Relaxed crystal structures

RaTe (P63/mmc), relaxed in r2SCAN+rVV10:
{"group": "P6_3/mmc", "cell": {"a": 4.986, "c": 8.775}, "sites": [["Ra", "2a", 0, 0, 0], ["Te", "2c", "1/3", "2/3", 0.25]]}
